Relaxed structures: amorphous Ge44Si14Te24Se18

A learned potential made each cell by melting and quenching, and DFT then relaxed it at 0 K.

A cell of the glass, with its volume free (44 Ge, 18 Se, 14 Si and 24 Te atoms), relaxed in r2SCAN+rVV10:
100
Lattice="14.143 0 0 0 14.143 0 0 0 14.143" pbc="T T T"
Te 2.574 10.105 0.212
Se 7.316 2.328 0.34
Ge 0.365 8.651 0.261
Te 10.716 13.59 0.505
Si 2.123 0.9 0.578
Ge 0.767 4.867 0.56
Te 12.527 10.335 0.667
Ge 12.575 4.424 1.015
Ge 9.358 4.539 1.064
Si 4.342 4.454 1.172
Ge 2.298 3.18 1.518
Se 7.78 8.626 1.623
Te 11.248 6.563 1.792
Se 4.189 6.675 1.883
Se 6.912 12.446 1.916
Si 6.148 3.295 2.081
Te 0.851 6.903 2.208
Se 2.722 13.501 2.235
Si 9.097 13.045 2.361
Ge 0.897 11.363 2.543
Ge 11.737 0.719 2.601
Ge 6.383 7.146 2.871
Si 7.711 10.509 2.93
Ge 12.79 2.952 2.989
Se 9.897 11.077 3.234
Se 5.256 1.846 3.54
Si 1.017 2.721 3.497
Te 7.536 4.876 3.577
Ge 1.373 0.406 3.941
Te 9.407 0.878 3.893
Te 13.275 13.246 4.186
Ge 12.263 6.257 4.361
Te 12.771 9.348 4.444
Ge 4.737 4.119 4.61
Te 2.457 10.362 4.61
Te 11.106 3.698 4.815
Se 5.573 8.175 4.859
Si 6.994 9.967 5.084
Se 1.867 3.839 5.326
Se 2.906 0.182 5.72
Ge 10.807 7.936 5.679
Ge 0.51 9.739 6.19
Se 5.865 11.59 6.205
Ge 7.644 13.387 6.197
Si 8.95 9.442 6.303
Si 2.229 2.052 6.821
Se 5.668 3.554 6.804
Te 9.865 11.765 6.915
Te 8.885 5.358 7.155
Ge 12.401 3.849 7.493
Ge 6.555 6.704 7.734
Te 13.966 11.77 7.693
Te 14.051 1.549 7.767
Ge 0.302 5.787 7.827
Se 11.902 8.13 7.821
Si 3.881 3.119 8.124
Ge 0.841 8.223 8.175
Te 3.637 8.611 8.342
Ge 8.069 8.741 8.437
Se 10.581 2.254 8.512
Ge 7.247 13.343 8.79
Ge 2.4 4.846 8.923
Te 2.941 12.945 8.899
Ge 8.376 11.154 9.121
Ge 9.227 4.137 9.448
Ge 10.146 7.797 9.48
Ge 0.283 10.262 9.811
Si 4.973 2.097 9.934
Ge 5.174 13.854 9.931
Te 12.878 5.095 9.975
Ge 3.933 6.467 9.999
Se 6.257 5.898 10.07
Ge 2.875 10.518 10.106
Te 11.739 13.027 10.391
Ge 0.028 1.76 10.455
Ge 7.248 2.865 10.483
Se 8.361 0.537 10.664
Ge 11.573 1.707 10.856
Ge 1.566 3.649 10.923
Si 9.882 11.22 10.981
Ge 1.379 13.828 10.988
Ge 10.448 5.767 11.104
Se 11.124 9.345 11.168
Si 13.897 12.043 11.444
Te 5.086 10.524 11.535
Ge 3.577 2.542 11.823
Te 13.868 7.518 12.11
Ge 5.256 13.096 12.273
Ge 3.598 6.596 12.414
Ge 1.385 5.572 12.49
Ge 3.174 0.255 12.691
Si 6.944 3.885 12.726
Se 8.635 11.332 12.866
Ge 4.651 4.421 12.963
Ge 7.691 13.674 12.993
Te 8.093 6.051 13.297
Te 11.098 3.289 13.41
Ge 4.682 8.41 13.832
Ge 0.227 12.062 13.845
Te 13.865 0.79 14.01

A cell of the glass, with its volume free (44 Ge, 18 Se, 14 Si and 24 Te atoms), relaxed in r2SCAN+rVV10:
100
Lattice="14.1282 0 0 0 14.1282 0 0 0 14.1282" pbc="T T T"
Ge 4.4 1.092 0.142
Si 11.664 0.228 0.268
Te 11.943 2.759 0.342
Ge 0.507 2.611 0.445
Se 1.314 4.852 0.676
Ge 6.055 2.864 1.131
Se 11.798 6.213 1.091
Se 8.212 11.312 1.374
Ge 4.847 11.389 1.405
Te 8.164 1.351 1.472
Ge 2.666 10.186 1.536
Te 0.918 12.033 1.624
Ge 11.404 8.68 1.894
Si 13.762 5.712 2.039
Si 6.653 6.026 2.235
Ge 4.924 7.703 2.183
Te 4.388 13.793 2.327
Se 0.37 7.846 2.433
Te 11.643 13.329 2.65
Te 0.804 1.325 2.699
Ge 12.934 10.893 2.739
Te 8.745 7.133 3.054
Ge 2.655 8.246 3.099
Ge 5.797 9.916 3.09
Ge 9.015 12.593 3.343
Te 5.799 4.026 3.503
Ge 12.455 2.287 3.636
Ge 2.843 3.055 3.586
Si 13.538 4.52 4.053
Si 7.767 9.163 4.254
Te 9.944 10.311 4.661
Te 9.841 3.099 4.907
Se 1.54 4.708 4.902
Ge 6.565 1.391 5.234
Se 13.5 11.118 5.206
Se 12.434 6.207 5.259
Ge 4.811 10.168 5.4
Te 2.49 8.988 5.579
Te 3.931 1.793 5.924
Se 6.848 13.165 5.929
Te 13.426 1.404 6.074
Si 10.763 5.044 6.235
Se 6.606 8.73 6.192
Ge 12.779 12.978 6.462
Te 4.501 5.73 6.689
Se 9.024 6.39 6.778
Ge 4.839 12.259 6.824
Te 10.09 13.153 6.764
Ge 10.832 1.739 7.031
Ge 2.762 13.724 7.053
Ge 7.056 2.633 7.508
Ge 2.062 6.041 7.683
Ge 8.51 4.611 8.331
Se 12.195 8.369 8.253
Si 5.381 4.186 8.441
Se 1.435 3.713 8.578
Se 8.997 9.61 8.578
Te 11.328 4.157 8.668
Ge 13.602 12.411 8.734
Te 1.648 11.017 8.925
Ge 5.725 11.691 9.079
Si 3.496 0.491 9.301
Ge 9.215 13.52 9.291
Ge 3.547 2.893 9.445
Ge 7.456 1.139 9.457
Se 0.08 0.552 9.587
Ge 12.843 6.403 9.57
Ge 0.893 8.056 9.822
Si 10.935 9.523 9.755
Ge 8.02 11.389 9.769
Te 4.67 9.44 9.898
Te 6.761 5.675 9.976
Se 2.856 6.553 10.227
Ge 5.533 13.892 10.267
Ge 12.069 11.547 10.42
Ge 1.141 4.892 10.913
Si 10.985 13.633 10.867
Si 1.927 0.073 10.99
Ge 12.542 1.345 11.342
Ge 1.659 11.845 11.446
Te 8.146 2.598 11.561
Se 11.531 6.331 11.628
Se 3.321 3.549 11.834
Si 10.704 8.444 11.85
Ge 3.714 10.617 12.001
Ge 7.829 10.647 12.17
Te 8.236 8.08 12.349
Ge 13.481 11.036 12.424
Te 0.348 8.285 12.519
Ge 5.82 13.864 12.714
Ge 2.261 1.631 12.935
Ge 9.932 13.508 13.001
Se 13.474 13.771 13.111
Si 7.982 0.669 13.181
Ge 5.675 11.484 13.206
Ge 2.654 9.052 13.502
Ge 11.501 9.844 13.71
Si 9.578 11.305 13.685
Te 4.452 7.236 13.759
Te 7.13 4.972 14.111

A cell of the glass, with its volume free (44 Ge, 18 Se, 14 Si and 24 Te atoms), relaxed in r2SCAN+rVV10:
100
Lattice="14.0622 0 0 0 14.0622 0 0 0 14.0622" pbc="T T T"
Te 3.169 12.701 0.047
Te 2.564 8.817 0.116
Se 2.056 4.534 0.203
Ge 13.628 10.77 0.173
Ge 5.506 6.483 0.269
Se 0.527 1.496 0.471
Ge 2.919 1.247 0.697
Ge 7.903 9.705 0.928
Ge 3.204 6.488 1.035
Si 12.242 12.494 1.009
Ge 10.305 9.455 1.343
Te 9.381 1.526 1.387
Si 10.951 3.507 1.543
Te 13.35 6.84 1.701
Ge 0.94 9.744 2.043
Te 7.252 12.036 2.06
Ge 13.88 13.883 2.089
Ge 9.596 5.439 2.169
Te 6.567 7.723 2.339
Ge 1.765 12.234 2.345
Si 11.025 11.337 2.645
Ge 10.932 7.497 2.7
Se 5.553 2.138 2.969
Se 12.676 3.297 3.017
Si 3.486 1.195 3.08
Ge 7.354 5.07 3.355
Si 10.025 0.661 3.64
Te 2.55 6.347 3.582
Si 9.216 12.489 3.607
Ge 12.455 1.013 3.776
Se 3.381 13.131 3.919
Ge 7.044 0.619 4.241
Te 1.743 2.656 4.207
Ge 1.591 8.835 4.438
Te 12.719 10.711 4.452
Ge 5.108 6.239 4.583
Se 8.042 9.274 4.824
Te 4.061 9.941 4.936
Ge 11.486 8.408 5.024
Se 8.963 2.117 5.083
Ge 10.736 4.494 5.32
Ge 8.415 5.623 5.607
Te 13.192 6.429 5.569
Ge 8.305 11.58 5.674
Te 4.538 3.933 6.003
Se 12.835 0.72 6.073
Ge 4.516 7.88 6.426
Te 5.535 0.398 6.507
Ge 1.004 1.596 6.53
Si 8.219 7.826 6.623
Ge 6.118 11.85 6.918
Ge 6.961 4.157 7.128
Ge 10.333 8.762 7.278
Te 1.956 12.214 7.329
Se 2.407 7.269 7.364
Te 10.164 11.329 7.505
Se 11.012 3.995 7.748
Ge 0.71 3.774 7.761
Ge 2.876 4.963 7.82
Si 12.882 5.242 7.818
Se 13.772 9.584 8.021
Ge 2.753 0.593 8.104
Ge 6.342 8.038 8.15
Ge 7.036 1.839 8.223
Te 9.456 0.856 8.346
Ge 11.884 8.711 9.213
Si 0.483 11.407 9.155
Ge 7.112 12.185 9.209
Te 6.566 5.527 9.354
Te 12.836 13.262 9.576
Si 4.062 4.822 9.922
Ge 12.498 6.48 9.926
Ge 6.883 9.802 9.902
Te 0.357 3.317 10.29
Te 4.833 13.092 10.256
Si 8.823 13.494 10.346
Ge 1.862 1.135 10.425
Ge 5.883 1.408 10.472
Se 10.41 5.552 10.698
Se 1.511 10.6 11.015
Ge 3.781 2.659 11.076
Te 3.453 6.862 11.212
Ge 10.952 9.962 11.156
Ge 10.858 12.409 11.171
Se 8.745 8.893 11.31
Se 0.025 6.721 11.721
Ge 13.964 0.445 12.021
Ge 5.967 7.271 12.035
Te 5.305 9.904 12.026
Te 7.852 0.954 12.122
Ge 0.871 12.223 12.668
Ge 7.799 10.847 12.751
Si 10.876 5.555 12.916
Se 11.698 3.498 13.427
Si 12.531 7.109 13.354
Ge 11.8 9.349 13.405
Se 10.89 13.409 13.392
Si 3.748 3.188 13.452
Te 6.111 3.973 13.885
Se 8.942 6.105 13.985

A cell of the glass, with its volume free (44 Ge, 18 Se, 14 Si and 24 Te atoms), relaxed in r2SCAN+rVV10:
100
Lattice="14.0882 0 0 0 14.0882 0 0 0 14.0882" pbc="T T T"
Si 6.445 9.943 0.101
Te 8.636 13.189 0.079
Te 14.077 5.634 0.158
Ge 11.183 5.895 0.306
Si 6.391 12.206 0.729
Si 12.693 2.048 1.029
Te 11.628 8.451 0.969
Si 13.547 13.942 1.002
Ge 2.247 2.146 1.201
Ge 6.624 2.516 1.19
Te 7.021 5.131 1.538
Ge 2.231 7.912 1.616
Ge 0.343 3.581 1.683
Se 1.526 0.003 2.009
Te 7.551 8.938 2.161
Ge 4.374 2.844 2.402
Te 2.217 10.553 2.404
Ge 9.865 11.495 2.399
Ge 12.299 12.393 2.357
Ge 10.969 2.61 2.537
Ge 8.641 1.664 2.616
Se 10.993 5.044 2.724
Se 5.85 12.52 2.91
Te 4.42 7.152 3.087
Ge 12.934 8.33 3.226
Ge 13.81 10.642 3.252
Ge 1.072 4.68 3.729
Si 3.538 4.802 3.678
Ge 8.643 5.477 3.734
Ge 0.889 7.1 3.663
Ge 9.183 13.607 3.741
Ge 6.189 10.354 4.031
Se 4.172 1.249 4.221
Ge 11.654 13.804 4.29
Ge 12.142 2.098 4.701
Se 8.257 3.096 4.709
Ge 3.758 9.514 4.727
Ge 10.113 10.631 4.811
Te 10.807 8.051 4.866
Ge 13.916 3.703 5.561
Ge 0.04 11.093 5.583
Se 4.583 4.689 5.719
Ge 7.793 13.475 5.822
Ge 7.92 10.961 5.884
Si 10.174 2.51 5.995
Si 4.009 2.512 6.11
Te 3.688 12.331 6.185
Te 1.52 7.169 6.267
Te 11.783 12.156 6.35
Ge 1.075 13.235 6.326
Si 12.972 5.449 7.027
Te 1.584 2.394 7.099
Ge 14.068 9.143 7.066
Ge 12.075 7.697 7.163
Te 4.989 8.645 7.37
Te 9.512 0.657 7.52
Te 10.538 4.483 7.584
Ge 5.977 13.282 7.609
Si 5.325 1.538 7.832
Si 7.222 9.769 7.897
Se 8.243 7.669 8.025
Ge 3.483 10.628 8.238
Te 7.015 3.19 8.669
Se 0.619 12.706 8.708
Si 10.345 8.157 8.816
Ge 1.08 10.369 8.909
Te 10.53 10.618 9.125
Te 3.585 5.617 9.218
Te 13.772 5.624 9.416
Ge 1.721 3.691 9.565
Se 13.2 1.727 9.7
Te 3.835 1.364 9.861
Ge 11.743 3.781 10.112
Ge 6.792 10.837 10.116
Te 7.866 13.243 10.138
Se 4.449 11.407 10.269
Ge 5.151 3.683 10.543
Ge 3.02 8.085 10.488
Te 10.745 7.006 11.042
Ge 0.141 10.084 11.211
Ge 11.705 10.432 11.51
Se 6.673 7.172 11.728
Si 13.738 1.394 11.873
Se 1.096 8.096 12.098
Ge 7.605 9.443 12.081
Se 11.537 12.755 12.091
Ge 1.815 4.979 12.191
Se 8.645 3.723 12.315
Ge 7.009 0.296 12.391
Si 4.453 7.469 12.391
Te 2.073 2.231 12.641
Se 1.166 11.771 12.616
Ge 6.46 2.74 12.715
Ge 10.011 8.955 12.697
Si 13.619 13.325 12.803
Se 12.037 2.513 12.96
Ge 8.567 5.853 13.441
Te 4.75 13.444 13.367
Se 3.857 5.543 13.538
Se 4.275 9.331 13.777

A cell of the glass, with its volume free (44 Ge, 18 Se, 14 Si and 24 Te atoms), relaxed in r2SCAN+rVV10:
100
Lattice="14.1628 0 0 0 14.1628 0 0 0 14.1628" pbc="T T T"
Te 13.014 6.217 0.025
Ge 1.487 5.717 0.084
Se 2.031 0.181 0.237
Se 0.142 9.693 0.167
Te 7.053 0.15 0.318
Se 8.694 10.488 0.331
Ge 12.323 0.006 0.361
Se 9.603 6.674 0.678
Ge 7.762 2.652 0.918
Te 1.469 3.332 0.933
Si 12.413 10.65 1.077
Se 2.671 7.333 1.328
Te 11.488 2.26 1.399
Si 7.64 7.141 1.685
Se 13.022 12.619 2.047
Si 9.405 10.45 2.549
Se 11.462 9.43 2.758
Te 6.895 5.113 2.875
Se 5.861 9.923 3.257
Ge 1.917 4.109 3.35
Se 9.08 12.555 3.36
Ge 2.733 6.4 3.525
Ge 7.99 8.779 3.462
Se 3.866 2.743 3.707
Te 1.762 10.087 3.904
Te 0.928 0.704 4.032
Te 13.179 6.543 3.977
Se 4.873 13.42 4.003
Te 10.29 4.388 4.427
Ge 5.019 6.155 4.388
Ge 1.091 7.715 4.838
Si 5.487 11.485 4.935
Ge 0.361 3.146 5
Te 11.25 0.728 5.063
Ge 13.385 13.132 5.243
Si 4.877 3.941 5.37
Ge 2.839 13.329 5.475
Se 6.799 2.807 5.632
Ge 9.004 7.874 5.636
Ge 3.681 10.037 5.655
Ge 9.316 11.935 5.712
Ge 12.13 3.066 5.806
Ge 8.135 4.897 6.024
Ge 5.011 7.96 6.033
Ge 11.2 6.418 6.152
Ge 10.413 9.866 6.261
Se 12.771 10.03 6.305
Ge 7.159 11.179 6.649
Si 7.107 8.746 6.947
Se 3.819 0.853 6.989
Ge 1.358 3.508 7.221
Si 1.438 7.769 7.248
Ge 10.265 13.643 7.272
Ge 3.629 4.403 7.356
Ge 3.596 6.803 7.648
Te 0.217 13.608 7.848
Te 2.012 10.156 7.877
Te 8.001 0.691 7.971
Si 1.919 1.388 8.132
Ge 11.912 3.54 8.276
Te 9.657 4.863 8.33
Se 9.927 10.373 8.583
Ge 6.895 12.623 8.686
Ge 14.092 4.618 8.837
Ge 12.435 10.127 8.804
Si 14.149 6.994 8.933
Se 11.989 7.589 8.952
Ge 11.994 13.399 9.248
Te 7.026 8.133 9.393
Te 4.297 12.641 9.433
Te 4.782 3.575 9.649
Ge 4.439 7.625 9.748
Ge 11.852 1.685 9.961
Ge 2.679 1.984 10.383
Ge 2.9 9.513 10.479
Ge 0.989 3.747 10.91
Te 9.406 1.955 11
Ge 1.044 7.798 10.975
Si 4.382 5.715 11.166
Ge 5.237 10.702 11.219
Te 7.693 12.27 11.174
Ge 4.179 0.219 11.465
Te 0.483 12.507 11.548
Se 8.082 5.454 11.704
Ge 13.34 2.42 11.828
Te 11.246 9.162 11.797
Ge 6.745 0.694 11.908
Ge 2.075 5.734 11.883
Si 13.478 8.295 12.685
Si 2.724 12.959 12.726
Si 6.063 5.545 12.831
Te 10.626 13.246 12.765
Ge 8.589 7.865 12.875
Ge 0.044 0.424 13.065
Ge 9.257 3.601 13.073
Ge 11.792 3.724 13.334
Si 10.781 10.901 13.601
Te 4.157 11.18 13.663
Te 5.448 3.374 13.843
Se 6.113 7.61 14.056

A cell of the glass, with its volume free (44 Ge, 18 Se, 14 Si and 24 Te atoms), relaxed in r2SCAN+rVV10:
100
Lattice="14.1632 0 0 0 14.1632 0 0 0 14.1632" pbc="T T T"
Ge 3.63 0.836 0.327
Si 2.518 6.553 0.257
Ge 7.201 10.296 0.273
Si 1.643 3.691 0.536
Se 8.324 6.712 1.128
Se 4.485 7.293 1.19
Te 6.469 3.828 1.296
Se 11.691 10.821 1.291
Ge 2.97 11.292 1.335
Ge 8.789 2.614 1.405
Si 6.726 12.423 1.36
Se 0.921 5.606 1.599
Se 0.966 12.618 1.62
Si 8.243 8.874 1.906
Ge 4.465 13.172 1.878
Te 10.957 3.905 2.031
Se 2.778 2.419 2.12
Se 11.669 7.401 2.271
Te 8.944 12.766 2.517
Si 10.516 9.335 2.574
Si 9.863 6.075 2.707
Ge 13.572 11.179 2.787
Te 12.547 0.874 3.163
Ge 8.525 1.053 3.31
Ge 4.201 4.34 3.259
Ge 4.244 8.062 3.491
Te 0.448 8.917 3.519
Ge 2.797 10.055 3.478
Te 6.8 8.924 3.992
Ge 4.683 13.825 4.238
Te 13.222 5.24 4.426
Ge 13.179 12.869 4.562
Ge 10.501 1.048 4.821
Si 6.613 1.129 4.759
Ge 0.451 2.969 4.787
Se 10.766 9.957 4.785
Se 2.535 0.626 5.123
Ge 5.811 3.388 5.076
Ge 9.408 6.126 5.131
Ge 2.607 4.211 5.2
Te 2.912 6.839 5.467
Se 4.959 12.01 5.73
Si 1.268 12.844 5.671
Ge 2.788 10.844 5.826
Ge 8.509 12.112 5.767
Ge 10.998 13.017 5.864
Si 11.314 4.906 5.971
Ge 7.447 4.945 6.184
Ge 9.872 8.267 6.262
Se 7.533 0.188 6.617
Ge 10.569 2.757 6.618
Si 4.128 3.23 6.794
Te 5.712 8.635 7.246
Ge 0.05 3.037 7.274
Ge 3.834 0.866 7.453
Te 13.795 9.595 7.507
Si 8.172 9.149 7.689
Se 8.423 3.292 7.795
Ge 12.227 5.771 7.994
Ge 6.227 6.175 8.001
Ge 11.704 8.137 7.993
Ge 0.683 13.333 8.037
Se 8.82 11.283 8.12
Si 12.188 2.074 8.256
Te 12.133 13.658 8.299
Se 0.336 5.19 8.365
Te 1.58 1.537 8.871
Te 4.362 4.607 8.886
Te 5.65 11.519 9.208
Te 3.205 8.355 9.726
Ge 5.714 0.038 9.878
Ge 8.516 8.47 9.937
Te 8.427 0.065 10.009
Ge 11.24 4.838 10.048
Si 14.12 9.885 10.043
Ge 8.855 4.367 10.056
Ge 1.218 11.949 10.058
Ge 7.386 6.356 10.186
Ge 10.919 8.47 10.336
Se 12.014 2.589 10.489
Ge 3.368 10.819 10.465
Ge 0.822 7.675 10.754
Ge 7.087 10.159 11.047
Te 11.988 10.646 11.182
Ge 8.173 2.293 11.318
Se 5.861 2.75 11.808
Te 11.609 6.521 11.979
Te 0.577 13.014 12.33
Te 6.012 6.55 12.417
Te 5.066 13.175 12.371
Ge 1.994 1.162 12.478
Te 8.769 11.382 12.638
Ge 5.638 9.181 12.807
Ge 3.403 10.357 13.021
Se 2.99 4.718 13.116
Te 1.36 8.582 13.334
Te 9.437 1.165 13.39
Se 0.144 2.294 13.796
Ge 7.007 14.11 13.867
Si 5.702 1.944 13.979
